Relaxed crystal structures

ZrBr2 (P63/mmc), relaxed in HSE06+D3:
{"group": "P6_3/mmc", "cell": {"a": 3.477, "c": 13.401}, "sites": [["Zr", "2c", "1/3", "2/3", 0.25], ["Br", "4f", "1/3", "2/3", 0.6145]]}

ZrI2 (P63/mmc), relaxed in HSE06+D3:
{"group": "P6_3/mmc", "cell": {"a": 3.711, "c": 14.266}, "sites": [["Zr", "2c", "1/3", "2/3", 0.25], ["I", "4f", "1/3", "2/3", 0.6146]]}

TiBr2 (P63/mmc), relaxed in HSE06+D3:
{"group": "P6_3/mmc", "cell": {"a": 3.562, "c": 13.007}, "sites": [["Ti", "2c", "1/3", "2/3", 0.25], ["Br", "4f", "1/3", "2/3", 0.6205]]}

HfI2 (P63/mmc), relaxed in HSE06+D3:
{"group": "P6_3/mmc", "cell": {"a": 3.669, "c": 14.298}, "sites": [["Hf", "2c", "1/3", "2/3", 0.25], ["I", "4f", "1/3", "2/3", 0.6145]]}

Ca2Si (P63/mmc), relaxed in HSE06+D3:
{"group": "P6_3/mmc", "cell": {"a": 4.763, "c": 9.118}, "sites": [["Si", "2c", "1/3", "2/3", 0.25], ["Ca", "4f", "1/3", "2/3", 0.5933]]}

Cs2Pt (P63/mmc), relaxed in HSE06+D3:
{"group": "P6_3/mmc", "cell": {"a": 4.932, "c": 11.835}, "sites": [["Pt", "2c", "1/3", "2/3", 0.25], ["Cs", "4f", "1/3", "2/3", 0.604]]}
